Relaxed crystal structures

RbAuF2 (Pa-3), relaxed in r2SCAN:
{"group": "Pa-3", "cell": {"a": 7.113}, "sites": [["Au", "4a", 0, 0, 0], ["Rb", "4b", 0.5, 0.5, 0.5], ["F", "8c", 0.1604, 0.1604, 0.1604]]}

RbAgF2 (Pa-3), relaxed in r2SCAN:
{"group": "Pa-3", "cell": {"a": 6.89}, "sites": [["Ag", "4a", 0, 0, 0], ["Rb", "4b", 0.5, 0.5, 0.5], ["F", "8c", 0.1735, 0.1735, 0.1735]]}

RbCuF2 (Pa-3), no spin, relaxed in r2SCAN:
{"group": "Pa-3", "cell": {"a": 6.983}, "sites": [["Cu", "4a", 0, 0, 0], ["Rb", "4b", 0.5, 0.5, 0.5], ["F", "8c", 0.1475, 0.1475, 0.1475]]}

RbF2 (Pa-3), relaxed in r2SCAN:
{"group": "Pa-3", "cell": {"a": 6.492}, "sites": [["Rb", "4b", 0.5, 0.5, 0.5], ["F", "8c", 0.0866, 0.0866, 0.0866]]}

RbF3 (P213), relaxed in r2SCAN:
{"group": "P2_13", "cell": {"a": 6.814}, "sites": [["Rb", "4a", 0.2451, 0.2451, 0.2451], ["F", "4a", 0.9215, 0.9215, 0.9215], ["F", "4a", 0.776, 0.776, 0.776], ["F", "4a", 0.6306, 0.6306, 0.6306]]}

RbF3 (Pa-3), no spin, relaxed in r2SCAN:
{"group": "Pa-3", "cell": {"a": 6.841}, "sites": [["F", "4a", 0, 0, 0], ["Rb", "4b", 0.5, 0.5, 0.5], ["F", "8c", 0.1448, 0.1448, 0.1448]]}

RbTlF2 (Fd-3m), relaxed in r2SCAN:
{"group": "Fd-3m", "origin": 2, "cell": {"a": 11.2}, "sites": [["Rb", "16c", 0, 0, 0], ["Tl", "16d", 0.5, 0.5, 0.5], ["F", "32e", 0.2501, 0.2501, 0.2501]]}

Rb4F7 (I23), relaxed in r2SCAN:
{"group": "I23", "cell": {"a": 7.57}, "sites": [["Rb", "8c", 0.2079, 0.2079, 0.2079], ["F", "2a", 0, 0, 0], ["F", "12e", 0.1291, 0.5, 0]]}

CsRbF2 (Fd-3m), relaxed in r2SCAN:
{"group": "Fd-3m", "origin": 2, "cell": {"a": 11.647}, "sites": [["Rb", "16c", 0, 0, 0], ["Cs", "16d", 0.5, 0.5, 0.5], ["F", "32e", 0.2444, 0.2444, 0.2444]]}

CsRb3F3 (Pm-3m), relaxed in r2SCAN:
{"group": "Pm-3m", "cell": {"a": 5.887}, "sites": [["Cs", "1b", 0.5, 0.5, 0.5], ["Rb", "3d", 0.5, 0, 0], ["F", "3c", 0, 0.5, 0.5]]}
